Relaxed structures: MoSi2N4 on WSe2

In the stack, the two sheets are strained by up to about 3% to share a cell.

The stack (Mo4N16Se6Si8W3), relaxed in r2SCAN+rVV10:
37
Lattice="5.7531 0 0 2.8765 4.9823 0 0 0 27.6989" pbc="T T F"
Se 1.917 0 7.005
Se 4.793 1.66 7.005
Se 1.918 3.321 7.006
W -0.001 0 8.667
W 2.876 1.661 8.667
W 5.753 3.322 8.665
Se 4.795 1.664 10.327
Se 7.668 3.322 10.329
Se 4.794 4.979 10.328
N 1.748 1.003 13.739
N 4.625 0.999 13.742
N 3.188 3.492 13.738
N 6.063 3.492 13.736
Si 3.187 1.831 14.238
Si 6.063 1.831 14.238
Si 4.626 4.323 14.236
Si 7.502 4.321 14.237
N 3.186 1.831 15.97
N 6.063 1.831 15.97
N 4.625 4.322 15.97
N 7.501 4.321 15.97
Mo 0.31 0.17 17.22
Mo 3.186 0.17 17.22
Mo 1.748 2.661 17.22
Mo 4.625 2.661 17.22
N 3.187 1.831 18.47
N 6.063 1.831 18.47
N 4.625 4.322 18.47
N 7.501 4.322 18.47
Si 3.187 1.831 20.203
Si 6.063 1.831 20.203
Si 4.625 4.322 20.203
Si 7.502 4.322 20.203
N 1.748 1 20.703
N 4.625 1 20.703
N 3.187 3.492 20.703
N 6.063 3.492 20.704
